Relaxed structures from a DFT study of Pt on Al's site paired with one Al vacancy in PtAl (P213)

They can include metastable forms and reference structures, such as a clean host or a free molecule. Learned potentials proposed many of the starting structures, and made any amorphous part.

A periodic cell (Al62Pt65), relaxed in r2SCAN:
127
Lattice="9.7591 9.7591 0 9.7591 0 9.7591 9.7591 -9.7591 0" pbc="T T T"
Al 11.502 -6.537 0.689
Al 6.365 3.228 0.739
Al 11.437 3.202 0.744
Pt 10.53 5.636 0.745
Al 11.455 8.072 0.747
Pt 10.526 -9.003 0.766
Pt 5.641 -4.123 0.751
Pt 10.514 -4.125 0.752
Pt 15.502 -4.033 0.804
Al 6.557 -1.668 0.769
Al 11.453 -1.7 0.793
Al 16.36 -1.651 0.794
Pt 5.596 0.795 0.793
Pt 10.506 0.751 0.756
Pt 15.4 0.753 0.759
Al 16.311 3.202 0.758
Pt 8.997 -6.569 1.649
Al 13.108 -4.339 1.709
Al 8.079 -4.119 1.677
Pt 4.128 -1.716 1.69
Pt 8.987 -1.67 1.694
Pt 13.903 -1.7 1.707
Pt 18.803 -1.652 1.702
Al 3.229 0.732 1.696
Al 8.046 0.796 1.687
Al 12.966 0.75 1.678
Al 17.839 0.768 1.69
Pt 9.013 3.181 1.665
Pt 13.88 3.192 1.679
Al 12.966 5.63 1.678
Al 8.127 5.689 1.68
Pt 11.307 -5.676 3.104
Pt 16.46 -5.63 3.099
Al 15.385 -3.267 3.24
Al 10.524 -3.201 3.171
Pt 16.334 -0.754 3.217
Pt 21.208 -0.781 3.203
Pt 6.54 -0.714 3.199
Pt 11.433 -0.736 3.181
Al 10.496 1.686 3.201
Al 15.398 1.673 3.207
Al 20.274 1.658 3.186
Al 5.517 1.844 3.156
Pt 11.446 4.117 3.193
Pt 16.308 4.117 3.198
Al 10.537 6.55 3.208
Al 15.407 6.563 3.209
Pt 13.864 -5.636 3.891
Pt 12.918 -8.171 4.074
Pt 8.074 -3.194 4.12
Pt 17.858 -3.171 4.144
Pt 12.895 -3.079 4.119
Al 18.767 -0.75 4.14
Al 8.979 -0.745 4.112
Al 13.895 -0.745 4.12
Pt 8.045 1.695 4.13
Pt 12.947 1.674 4.112
Pt 17.832 1.688 4.136
Al 9.027 4.123 4.122
Al 13.874 4.109 4.131
Al 18.716 4.114 4.113
Pt 12.964 6.544 4.15
Al 13.884 8.968 4.13
Pt 15.379 -8.993 5.609
Al 16.244 -6.524 5.576
Pt 10.515 -4.137 5.601
Al 11.427 -1.681 5.641
Pt 20.289 0.744 5.642
Pt 10.5 0.752 5.627
Al 11.423 3.193 5.632
Al 21.27 3.216 5.559
Pt 15.392 5.629 5.647
Al 16.317 8.084 5.639
Pt 15.44 -4.092 5.664
Pt 20.279 -4.115 5.654
Al 16.328 -1.669 5.665
Al 21.209 -1.691 5.657
Pt 15.394 0.763 5.658
Al 16.306 3.196 5.662
Pt 18.731 -6.573 6.543
Al 12.996 -4.157 6.475
Al 12.958 0.752 6.538
Pt 13.849 3.184 6.538
Pt 18.805 3.195 6.54
Pt 13.899 -6.608 6.617
Al 17.844 -4.106 6.563
Pt 9.006 -1.68 6.558
Pt 13.887 -1.69 6.574
Pt 18.774 -1.66 6.594
Pt 23.655 -1.694 6.58
Al 22.72 0.748 6.567
Al 8.055 0.763 6.551
Al 17.835 0.783 6.581
Al 12.983 5.61 6.633
Al 17.843 5.646 6.559
Pt 21.123 -5.649 8.026
Pt 21.21 4.122 8.044
Pt 16.374 4.154 8.049
Pt 16.328 -5.642 8.069
Al 15.419 -3.193 8.077
Al 20.288 -3.194 8.092
Pt 11.43 -0.768 8.052
Pt 21.213 -0.761 8.094
Pt 26.087 -0.772 8.08
Pt 16.319 -0.711 8.103
Al 10.498 1.67 8.07
Al 20.275 1.681 8.081
Al 25.164 1.663 8.073
Al 15.326 1.754 8.135
Al 15.381 6.518 8.113
Al 20.293 6.544 8.059
Pt 17.828 -8.079 9.005
Al 18.745 -5.637 8.991
Pt 12.954 -3.219 8.977
Pt 17.841 -3.182 9.009
Al 13.898 -0.813 9.005
Al 23.653 -0.777 9.019
Al 18.747 -0.737 9.015
Pt 12.899 1.499 9.015
Pt 17.807 1.713 9.026
Pt 22.707 1.665 9.018
Al 18.759 4.119 8.996
Al 23.639 4.113 8.991
Pt 17.863 6.584 8.99
Al 18.769 9.008 9
Pt 22.708 -3.164 9.057
Pt 13.783 3.968 9.396

A periodic cell (Al62Pt65), relaxed in r2SCAN:
127
Lattice="9.7591 9.7591 0 9.7591 0 9.7591 9.7591 -9.7591 0" pbc="T T T"
Pt 10.511 -9.023 0.745
Pt 5.618 -4.151 0.741
Al 16.293 3.158 0.688
Pt 10.496 5.628 0.733
Al 11.446 8.04 0.723
Al 11.423 -6.572 0.757
Pt 10.523 -4.108 0.756
Pt 15.385 -4.134 0.771
Al 6.553 -1.688 0.757
Al 11.453 -1.669 0.764
Al 16.32 -1.684 0.777
Pt 10.489 0.74 0.778
Pt 15.404 0.743 0.822
Pt 5.627 0.757 0.764
Al 6.538 3.199 0.791
Al 11.416 3.229 0.76
Pt 4.114 -1.732 1.647
Al 3.203 0.73 1.647
Al 12.948 5.6 1.643
Pt 8.992 -6.573 1.672
Pt 13.834 -6.575 1.658
Al 8.07 -4.131 1.663
Al 12.97 -4.145 1.728
Pt 9.001 -1.673 1.698
Pt 13.892 -1.684 1.693
Pt 18.78 -1.693 1.689
Al 12.954 0.744 1.704
Al 8.056 0.786 1.708
Al 17.84 0.754 1.679
Pt 9.003 3.198 1.696
Pt 13.874 3.175 1.681
Al 8.067 5.645 1.696
Pt 11.361 -5.641 3.149
Pt 16.373 -5.614 3.202
Al 10.508 -3.19 3.192
Al 15.374 -3.24 3.227
Pt 6.566 -0.761 3.17
Pt 16.335 -0.765 3.204
Pt 21.186 -0.77 3.158
Pt 11.424 -0.742 3.209
Al 10.483 1.682 3.228
Al 15.397 1.675 3.213
Al 20.264 1.668 3.2
Al 5.577 1.764 3.216
Pt 11.424 4.116 3.208
Pt 16.316 4.103 3.172
Al 10.522 6.547 3.198
Al 15.399 6.535 3.181
Pt 12.896 -8.247 4.123
Pt 8.069 -3.204 4.106
Pt 17.849 -3.161 4.119
Pt 12.924 -3.124 4.112
Al 13.89 -0.754 4.125
Al 8.962 -0.735 4.136
Al 18.783 -0.738 4.13
Pt 12.944 1.678 4.131
Pt 17.838 1.682 4.133
Al 13.877 4.102 4.118
Al 18.745 4.118 4.11
Pt 12.951 6.528 4.109
Al 13.861 8.922 4.075
Pt 8.021 1.731 4.171
Al 8.97 4.127 4.155
Pt 13.79 -5.774 4.485
Pt 15.376 -9.123 5.474
Pt 10.5 -4.111 5.618
Pt 20.284 -4.114 5.642
Al 21.224 -1.663 5.627
Pt 15.404 0.765 5.649
Al 11.417 3.195 5.648
Al 16.323 3.204 5.644
Al 21.3 3.242 5.595
Pt 15.396 5.624 5.636
Al 16.334 8.037 5.64
Pt 15.484 -4.016 5.673
Al 11.429 -1.676 5.651
Al 16.358 -1.635 5.67
Pt 10.474 0.759 5.653
Pt 20.329 0.777 5.671
Al 15.95 -6.584 5.778
Al 13.033 -4.2 6.44
Al 17.868 -4.069 6.549
Pt 18.785 3.223 6.55
Pt 18.732 -6.556 6.571
Pt 8.989 -1.675 6.569
Pt 13.872 -1.671 6.562
Pt 23.651 -1.7 6.561
Pt 18.81 -1.645 6.573
Al 7.972 0.81 6.598
Al 12.948 0.764 6.553
Al 17.865 0.785 6.571
Al 22.876 0.819 6.64
Pt 13.875 3.195 6.566
Al 12.962 5.636 6.567
Al 17.839 5.644 6.564
Pt 25.05 1.778 7.952
Pt 21.267 4.147 8.004
Pt 21.203 -5.636 8.08
Pt 16.405 -5.488 8.067
Al 15.414 -3.164 8.08
Al 20.304 -3.183 8.087
Pt 11.444 -0.766 8.074
Pt 26.081 -0.823 8.09
Pt 16.342 -0.731 8.094
Pt 21.231 -0.75 8.065
Al 10.512 1.681 8.068
Al 15.398 1.683 8.089
Al 20.276 1.7 8.06
Pt 16.317 4.116 8.086
Al 15.393 6.543 8.089
Al 20.292 6.554 8.062
Al 23.709 3.945 8.904
Pt 17.891 -8.079 9.01
Al 18.784 -5.632 9.01
Pt 12.986 -3.271 8.954
Pt 17.865 -3.161 9.03
Pt 22.732 -3.181 9.021
Al 13.879 -0.78 8.989
Al 18.777 -0.739 9.002
Al 23.671 -0.695 8.995
Pt 12.947 1.671 8.992
Pt 17.845 1.705 9.018
Al 13.868 4.117 9.01
Al 18.753 4.121 8.991
Pt 17.833 6.562 9.011
Al 18.751 8.993 8.996
Pt 22.557 1.695 9.072

A periodic cell (Al62Pt65), relaxed in r2SCAN:
127
Lattice="9.7591 9.7591 0 9.7591 0 9.7591 9.7591 -9.7591 0" pbc="T T T"
Al 11.409 -6.567 0.747
Pt 15.392 0.753 0.734
Al 11.448 3.213 0.743
Al 16.306 3.205 0.748
Pt 10.515 5.638 0.749
Pt 10.496 -9.014 0.751
Pt 5.629 -4.114 0.758
Pt 10.509 -4.12 0.762
Pt 15.391 -4.128 0.751
Al 6.556 -1.67 0.769
Al 11.441 -1.684 0.775
Al 16.317 -1.686 0.771
Pt 5.629 0.766 0.771
Pt 10.508 0.763 0.757
Al 6.566 3.19 0.762
Al 11.44 8.069 0.751
Pt 13.851 -6.606 1.544
Pt 8.979 -6.575 1.674
Al 8.072 -4.115 1.679
Pt 4.117 -1.689 1.681
Pt 8.993 -1.662 1.702
Pt 13.898 -1.702 1.695
Pt 18.764 -1.685 1.695
Al 3.194 0.746 1.668
Al 17.819 0.748 1.681
Al 8.058 0.788 1.702
Al 12.967 0.755 1.672
Pt 9.032 3.179 1.681
Pt 13.882 3.198 1.668
Al 12.955 5.635 1.663
Al 8.092 5.656 1.675
Al 12.972 -4.176 1.759
Pt 16.469 -5.629 3.12
Pt 11.303 -5.66 3.164
Al 10.495 -3.19 3.192
Pt 16.309 -0.783 3.201
Pt 21.19 -0.763 3.188
Pt 6.546 -0.715 3.197
Pt 11.424 -0.725 3.184
Al 10.499 1.692 3.22
Al 15.393 1.667 3.189
Al 20.256 1.66 3.2
Pt 11.435 4.127 3.195
Pt 16.31 4.123 3.192
Al 10.518 6.552 3.204
Al 15.401 6.57 3.2
Al 15.354 -3.307 3.254
Al 5.604 1.837 3.304
Pt 12.922 -8.185 4.115
Pt 13.892 -5.616 4.07
Pt 8.064 -3.185 4.122
Pt 17.836 -3.193 4.131
Pt 12.881 -3.066 4.136
Al 18.75 -0.764 4.131
Al 8.968 -0.731 4.13
Al 13.885 -0.741 4.119
Pt 12.954 1.684 4.115
Pt 17.816 1.676 4.124
Al 13.874 4.117 4.111
Al 18.72 4.121 4.129
Pt 12.953 6.556 4.12
Al 13.882 8.976 4.12
Pt 8.035 1.715 4.165
Al 8.982 4.093 4.172
Pt 15.384 -9.04 5.613
Pt 10.519 -4.118 5.626
Pt 20.278 -4.122 5.645
Al 21.192 -1.681 5.64
Pt 10.501 0.755 5.635
Pt 15.403 0.753 5.641
Pt 20.274 0.756 5.641
Al 11.43 3.2 5.638
Al 16.32 3.2 5.643
Al 21.271 3.224 5.587
Pt 15.394 5.638 5.637
Al 16.313 8.088 5.642
Pt 15.503 -4.102 5.702
Al 11.425 -1.661 5.667
Al 16.323 -1.698 5.665
Al 13.033 -4.168 6.463
Al 8.035 0.81 6.541
Al 12.956 0.763 6.548
Pt 13.915 -6.621 6.601
Pt 18.788 -6.591 6.573
Al 17.851 -4.156 6.572
Pt 8.991 -1.671 6.571
Pt 13.885 -1.669 6.583
Pt 18.774 -1.684 6.578
Pt 23.627 -1.7 6.575
Al 17.846 0.761 6.564
Al 22.725 0.754 6.564
Pt 13.882 3.192 6.555
Pt 18.784 3.202 6.551
Al 12.959 5.639 6.563
Al 17.842 5.645 6.558
Al 25.196 1.699 8.022
Pt 21.211 4.146 8.047
Pt 16.349 -5.66 8.084
Pt 21.209 -5.631 8.079
Al 15.43 -3.214 8.077
Al 20.286 -3.196 8.089
Pt 16.333 -0.751 8.087
Pt 21.211 -0.754 8.085
Pt 26.081 -0.758 8.077
Pt 11.438 -0.746 8.084
Al 10.508 1.682 8.075
Al 15.399 1.673 8.085
Al 20.291 1.69 8.071
Pt 16.329 4.121 8.075
Al 15.401 6.56 8.082
Al 20.289 6.564 8.067
Pt 17.831 -8.07 9.005
Al 18.754 -5.636 8.993
Pt 12.961 -3.206 8.97
Pt 17.85 -3.179 9.022
Pt 22.717 -3.208 9.036
Al 13.887 -0.766 9.005
Al 18.765 -0.752 9.008
Al 23.638 -0.768 9.008
Pt 12.942 1.663 8.987
Pt 17.842 1.691 9.001
Pt 22.713 1.689 9.002
Al 13.879 4.123 8.968
Al 18.771 4.117 8.989
Al 23.658 4.118 8.963
Pt 17.838 6.562 9
Al 18.748 9 9

A periodic cell (Al62Pt65), relaxed in r2SCAN:
127
Lattice="9.7591 9.7591 0 9.7591 0 9.7591 9.7591 -9.7591 0" pbc="T T T"
Pt 10.514 -9.018 0.747
Pt 5.604 0.746 0.705
Al 11.442 -6.578 0.761
Pt 5.643 -4.118 0.761
Pt 10.527 -4.137 0.766
Pt 15.392 -4.139 0.759
Al 6.562 -1.66 0.775
Al 11.441 -1.689 0.774
Al 16.317 -1.693 0.772
Pt 15.393 0.746 0.754
Pt 10.495 0.757 0.766
Al 6.542 3.151 0.768
Al 11.438 3.203 0.756
Al 16.311 3.202 0.752
Pt 10.515 5.631 0.751
Al 11.445 8.069 0.755
Pt 13.9 -6.637 1.62
Pt 8.989 -6.58 1.669
Al 8.083 -4.12 1.682
Pt 4.128 -1.688 1.679
Pt 8.995 -1.672 1.696
Pt 13.896 -1.699 1.695
Pt 18.767 -1.685 1.688
Al 17.831 0.75 1.676
Al 3.232 0.757 1.685
Al 8 0.791 1.715
Al 12.958 0.753 1.681
Pt 9.01 3.18 1.681
Pt 13.882 3.194 1.683
Al 12.96 5.639 1.677
Al 8.091 5.656 1.675
Al 12.99 -4.184 1.782
Pt 16.424 -5.615 3.087
Pt 11.306 -5.67 3.16
Al 10.495 -3.191 3.193
Pt 16.32 -0.778 3.196
Pt 21.203 -0.762 3.187
Pt 6.528 -0.731 3.197
Pt 11.42 -0.728 3.182
Al 20.272 1.65 3.195
Al 10.491 1.687 3.217
Al 15.397 1.672 3.197
Pt 11.44 4.123 3.198
Pt 16.313 4.124 3.193
Al 10.53 6.554 3.202
Al 15.406 6.579 3.204
Al 15.356 -3.284 3.25
Pt 12.919 -8.13 4.079
Pt 13.877 -5.61 4.101
Pt 8.07 -3.194 4.131
Pt 17.853 -3.172 4.13
Pt 12.876 -3.051 4.14
Al 18.765 -0.76 4.125
Al 8.951 -0.732 4.114
Al 13.887 -0.734 4.117
Pt 8.049 1.701 4.123
Pt 12.95 1.687 4.121
Pt 17.826 1.674 4.122
Al 8.991 4.111 4.129
Al 13.873 4.126 4.12
Al 18.721 4.117 4.125
Pt 12.961 6.574 4.124
Al 13.901 9.039 4.098
Al 16.167 -6.554 5.484
Pt 15.376 -8.991 5.628
Pt 10.518 -4.119 5.626
Pt 20.276 -4.122 5.642
Al 21.204 -1.679 5.639
Pt 10.503 0.756 5.641
Pt 15.404 0.759 5.639
Pt 20.274 0.755 5.645
Al 11.424 3.2 5.643
Al 16.322 3.206 5.643
Al 21.269 3.219 5.59
Pt 15.395 5.642 5.636
Al 16.303 8.106 5.628
Pt 15.474 -4.047 5.713
Al 11.415 -1.657 5.666
Al 16.339 -1.665 5.658
Al 13.001 -4.152 6.478
Al 22.716 0.749 6.543
Al 8.047 0.782 6.532
Pt 18.791 3.202 6.548
Pt 18.736 -6.567 6.555
Al 17.857 -4.11 6.578
Pt 8.986 -1.676 6.564
Pt 13.884 -1.671 6.578
Pt 18.789 -1.675 6.583
Pt 23.639 -1.686 6.567
Al 12.956 0.768 6.551
Al 17.852 0.769 6.565
Pt 13.881 3.198 6.559
Al 12.961 5.644 6.567
Al 17.837 5.643 6.561
Pt 13.879 -6.628 6.667
Pt 16.333 -5.649 8.056
Pt 21.21 -5.641 8.08
Al 15.422 -3.189 8.1
Al 20.295 -3.201 8.095
Pt 11.443 -0.752 8.082
Pt 16.348 -0.752 8.074
Pt 21.215 -0.756 8.089
Pt 26.087 -0.768 8.086
Al 10.503 1.683 8.069
Al 15.401 1.677 8.076
Al 20.289 1.686 8.079
Al 25.175 1.663 8.071
Pt 16.33 4.118 8.079
Pt 21.213 4.141 8.061
Al 15.398 6.555 8.081
Al 20.285 6.561 8.072
Pt 17.831 -8.074 9.001
Al 18.757 -5.637 8.994
Pt 12.957 -3.203 8.987
Pt 17.852 -3.187 9.026
Pt 22.726 -3.226 9.049
Al 13.883 -0.766 8.995
Al 18.766 -0.754 9.014
Al 23.638 -0.777 9.009
Pt 12.939 1.673 8.991
Pt 17.841 1.687 9.005
Pt 22.702 1.675 9.021
Al 13.885 4.098 9.004
Al 18.768 4.114 8.991
Al 23.645 4.127 9.01
Pt 17.837 6.559 9.001
Al 18.756 8.999 8.996

A periodic cell (Al62Pt65), relaxed in r2SCAN:
127
Lattice="9.7591 9.7591 0 9.7591 0 9.7591 9.7591 -9.7591 0" pbc="T T T"
Al 11.422 -6.563 0.745
Pt 15.4 0.748 0.743
Pt 10.53 0.755 0.733
Pt 10.508 -9.012 0.753
Pt 15.405 -4.154 0.76
Pt 5.631 -4.113 0.77
Pt 10.53 -4.133 0.754
Al 6.569 -1.662 0.78
Al 11.463 -1.7 0.765
Al 16.322 -1.694 0.772
Pt 5.658 0.795 0.79
Al 6.597 3.243 0.769
Al 11.438 3.201 0.765
Al 16.31 3.198 0.766
Pt 10.489 5.628 0.761
Al 11.43 8.063 0.761
Pt 13.913 -6.611 1.579
Pt 9 -6.566 1.676
Al 8.083 -4.118 1.677
Pt 4.122 -1.685 1.679
Pt 9.022 -1.69 1.676
Pt 13.919 -1.717 1.7
Pt 18.757 -1.703 1.688
Al 12.978 0.744 1.674
Al 17.833 0.743 1.683
Al 3.21 0.752 1.675
Al 8.09 0.765 1.665
Pt 8.976 3.215 1.706
Pt 13.881 3.194 1.686
Al 8.016 5.582 1.735
Al 12.939 5.634 1.679
Al 13.007 -4.183 1.751
Pt 11.41 -5.681 3.175
Al 15.393 -3.427 3.21
Al 10.527 -3.219 3.185
Pt 11.462 -0.759 3.174
Pt 16.313 -0.775 3.194
Pt 21.183 -0.769 3.185
Pt 6.537 -0.737 3.192
Al 10.521 1.669 3.178
Al 15.401 1.668 3.195
Al 20.26 1.656 3.195
Pt 11.418 4.126 3.198
Pt 16.319 4.124 3.194
Al 10.492 6.534 3.201
Al 15.401 6.566 3.202
Al 5.636 1.893 3.355
Pt 8.13 1.596 4.039
Pt 12.907 -8.162 4.121
Pt 14.051 -5.635 4.087
Pt 8.083 -3.196 4.114
Pt 17.788 -3.207 4.109
Pt 12.91 -3.099 4.135
Al 9.015 -0.783 4.092
Al 13.901 -0.758 4.124
Al 18.749 -0.762 4.121
Pt 12.954 1.675 4.113
Pt 17.831 1.681 4.123
Al 8.776 4.098 4.114
Al 13.863 4.122 4.112
Al 18.756 4.116 4.115
Pt 12.944 6.567 4.117
Al 13.884 8.996 4.106
Pt 16.335 -6.38 5.36
Pt 15.379 -9.04 5.648
Pt 10.518 -4.122 5.631
Pt 20.243 -4.138 5.608
Al 21.183 -1.694 5.633
Pt 10.512 0.744 5.626
Pt 15.398 0.776 5.646
Pt 20.274 0.753 5.648
Al 11.418 3.199 5.611
Al 16.32 3.212 5.635
Al 21.235 3.217 5.61
Pt 15.39 5.646 5.627
Al 16.326 8.085 5.632
Pt 15.412 -3.92 5.734
Al 11.44 -1.671 5.656
Al 16.342 -1.62 5.67
Al 17.807 -4.154 6.547
Al 12.981 -4.128 6.511
Al 8.054 0.825 6.525
Pt 13.871 3.201 6.549
Al 12.947 5.643 6.547
Pt 18.811 -6.569 6.605
Pt 9.002 -1.669 6.559
Pt 13.873 -1.653 6.604
Pt 18.77 -1.691 6.56
Pt 23.637 -1.688 6.56
Al 12.956 0.775 6.554
Al 17.849 0.772 6.563
Al 22.713 0.752 6.569
Pt 18.777 3.21 6.554
Al 17.84 5.655 6.558
Pt 13.829 -6.586 6.654
Pt 16.295 -5.62 8.128
Pt 21.194 -5.628 8.057
Al 20.276 -3.209 8.071
Al 15.417 -3.147 8.132
Pt 11.451 -0.751 8.083
Pt 21.217 -0.772 8.076
Pt 26.099 -0.757 8.072
Pt 16.334 -0.708 8.113
Al 10.508 1.664 8.071
Al 15.396 1.703 8.096
Al 20.293 1.691 8.074
Al 25.181 1.705 8.05
Pt 16.327 4.133 8.058
Pt 21.198 4.147 8.081
Al 15.402 6.564 8.07
Al 20.274 6.568 8.083
Pt 17.828 -8.074 9.009
Al 18.744 -5.628 9
Pt 12.954 -3.191 9.003
Pt 17.847 -3.182 9.012
Pt 22.726 -3.211 9.023
Al 18.774 -0.756 8.998
Al 23.651 -0.778 9.009
Al 13.885 -0.732 9.025
Pt 12.937 1.688 9.002
Pt 17.853 1.699 8.995
Pt 22.716 1.675 9.009
Al 13.878 4.125 8.97
Al 18.756 4.128 8.994
Al 23.623 4.127 9.018
Pt 17.832 6.564 9.013
Al 18.758 8.996 8.999

A periodic cell (Al62Pt65), relaxed in r2SCAN:
127
Lattice="9.7591 9.7591 0 9.7591 0 9.7591 9.7591 -9.7591 0" pbc="T T T"
Al 11.409 -6.567 0.748
Pt 15.392 0.753 0.735
Al 11.448 3.213 0.743
Al 16.306 3.205 0.749
Pt 10.515 5.637 0.749
Pt 10.496 -9.014 0.751
Pt 5.629 -4.114 0.758
Pt 10.509 -4.12 0.762
Pt 15.391 -4.128 0.751
Al 6.556 -1.669 0.769
Al 11.441 -1.683 0.776
Al 16.317 -1.686 0.771
Pt 5.629 0.766 0.771
Pt 10.508 0.763 0.757
Al 6.566 3.191 0.762
Al 11.44 8.069 0.751
Pt 13.851 -6.605 1.544
Pt 8.979 -6.575 1.674
Al 8.072 -4.115 1.679
Pt 4.117 -1.689 1.681
Pt 8.993 -1.662 1.702
Pt 13.898 -1.702 1.695
Pt 18.764 -1.685 1.695
Al 3.194 0.746 1.668
Al 17.819 0.748 1.681
Al 8.058 0.789 1.702
Al 12.967 0.755 1.672
Pt 9.032 3.179 1.681
Pt 13.882 3.198 1.668
Al 12.955 5.635 1.663
Al 8.092 5.656 1.675
Al 12.972 -4.176 1.759
Pt 16.469 -5.628 3.12
Pt 11.303 -5.66 3.164
Al 10.495 -3.19 3.192
Pt 16.309 -0.783 3.201
Pt 21.19 -0.763 3.188
Pt 6.546 -0.715 3.197
Pt 11.424 -0.725 3.185
Al 10.499 1.692 3.22
Al 15.393 1.667 3.189
Al 20.256 1.66 3.2
Pt 11.435 4.127 3.195
Pt 16.31 4.123 3.192
Al 10.518 6.552 3.204
Al 15.401 6.57 3.2
Al 15.354 -3.307 3.255
Al 5.604 1.837 3.304
Pt 12.922 -8.185 4.115
Pt 13.892 -5.616 4.071
Pt 8.064 -3.185 4.123
Pt 17.836 -3.193 4.131
Pt 12.881 -3.066 4.136
Al 18.75 -0.764 4.132
Al 8.968 -0.731 4.13
Al 13.885 -0.741 4.119
Pt 12.954 1.684 4.116
Pt 17.816 1.676 4.124
Al 13.874 4.117 4.111
Al 18.72 4.121 4.129
Pt 12.953 6.556 4.12
Al 13.882 8.976 4.12
Pt 8.035 1.716 4.165
Al 8.982 4.093 4.172
Pt 15.384 -9.04 5.613
Pt 10.519 -4.118 5.626
Pt 20.278 -4.122 5.645
Al 21.192 -1.68 5.64
Pt 10.501 0.755 5.635
Pt 15.403 0.753 5.641
Pt 20.274 0.757 5.641
Al 11.43 3.2 5.638
Al 16.32 3.2 5.643
Al 21.271 3.224 5.587
Pt 15.394 5.638 5.637
Al 16.313 8.088 5.642
Pt 15.503 -4.102 5.702
Al 11.425 -1.661 5.667
Al 16.324 -1.698 5.665
Al 13.033 -4.168 6.463
Al 8.035 0.81 6.541
Al 12.956 0.763 6.548
Pt 13.914 -6.621 6.601
Pt 18.788 -6.591 6.574
Al 17.851 -4.156 6.572
Pt 8.991 -1.671 6.571
Pt 13.885 -1.669 6.583
Pt 18.774 -1.684 6.578
Pt 23.627 -1.7 6.576
Al 17.846 0.761 6.564
Al 22.725 0.754 6.564
Pt 13.882 3.192 6.555
Pt 18.784 3.202 6.551
Al 12.959 5.639 6.564
Al 17.842 5.645 6.558
Al 25.196 1.699 8.022
Pt 21.211 4.146 8.048
Pt 16.349 -5.66 8.084
Pt 21.209 -5.631 8.079
Al 15.43 -3.214 8.077
Al 20.286 -3.196 8.09
Pt 16.333 -0.751 8.087
Pt 21.211 -0.754 8.085
Pt 26.081 -0.758 8.077
Pt 11.438 -0.746 8.084
Al 10.508 1.682 8.076
Al 15.399 1.673 8.085
Al 20.29 1.69 8.071
Pt 16.328 4.121 8.075
Al 15.401 6.56 8.082
Al 20.289 6.564 8.067
Pt 17.832 -8.07 9.005
Al 18.754 -5.636 8.993
Pt 12.961 -3.206 8.971
Pt 17.85 -3.179 9.022
Pt 22.717 -3.208 9.036
Al 13.887 -0.766 9.005
Al 18.765 -0.752 9.008
Al 23.638 -0.768 9.008
Pt 12.942 1.664 8.988
Pt 17.841 1.691 9.001
Pt 22.713 1.689 9.002
Al 13.879 4.123 8.968
Al 18.771 4.117 8.989
Al 23.658 4.118 8.963
Pt 17.837 6.562 9
Al 18.748 9 9
